Relaxed point defects in SiGaTeSeIn (P3m1)

Each is one defect in a periodic cell, named by the atoms that it adds and removes. Nearby atoms may have rearranged, and its site needn't be the most stable one. Unless it was free, the lattice is the bulk crystal's, which may come from another functional.

One Se vacancy (Ga14In14Se13Si14Te14), relaxed in r2SCAN:
69
Lattice="8.0073 6.9345 0 -10.0091 3.4673 0 4.0037 6.9345 20.7856" pbc="T T T"
Si -4.004 2.316 0.345
Si -0.001 2.316 0.345
Si -6.004 5.783 0.345
Si -2.001 5.783 0.345
Si 2.003 5.781 0.346
Si 6.005 5.783 0.342
Si 0 9.25 0.345
Ga -0.001 2.316 2.754
Ga -6.004 5.784 2.753
Ga -2.001 5.783 2.753
Ga 2.003 5.782 2.756
Ga 6.005 5.783 2.752
Ga 0 9.25 2.754
Ga 4.004 9.251 2.753
Te -8.006 4.629 4.044
Te -4.003 4.628 4.047
Te 0 4.627 4.048
Te 4.006 4.628 4.049
Te -2.002 8.094 4.045
Te 2.002 8.095 4.048
Te 6.004 8.095 4.045
Se -2.002 10.396 7.597
Se 1.997 3.46 7.796
Se -3.978 6.925 7.79
Se 0.001 6.932 7.795
Se 4.006 6.924 7.794
Se 1.99 10.419 7.791
Se 5.991 10.373 7.79
In 8.001 9.162 9.015
In -3.934 9.273 9.011
In -0.064 9.284 9.014
In -1.987 5.747 9.074
In -5.991 5.797 9.075
In 2.001 5.772 9.071
In 3.975 9.24 9.075
In -3.686 9.403 11.837
In -0.302 9.436 11.84
In -2.019 12.348 11.841
In -1.946 5.715 11.87
In 2.001 5.773 11.865
In 3.926 9.222 11.87
In 2.024 12.784 11.87
Se 4.118 6.874 13.08
Se -3.915 7.022 13.086
Se -0.01 7.055 13.082
Se 6.042 10.273 13.087
Se 1.877 10.426 13.087
Se -0.104 13.793 13.082
Te -3.999 9.252 16.709
Te -0.005 9.252 16.708
Te 4.003 9.25 16.704
Te -2.002 12.711 16.707
Te 2.004 12.717 16.704
Te 6.005 12.716 16.703
Te 10.01 12.716 16.7
Ga -2.001 8.091 18.002
Ga 2.003 8.093 17.995
Ga -4.006 11.562 18.003
Ga 0.003 11.562 18.002
Ga 4.005 11.561 17.999
Ga 8.007 11.562 17.994
Ga 2 15.027 17.996
Si 2.001 8.094 20.405
Si -4.004 11.562 20.41
Si 0.001 11.562 20.408
Si 4.004 11.561 20.407
Si 8.008 11.561 20.404
Si 2.003 15.029 20.406
Si 6.006 15.027 20.409
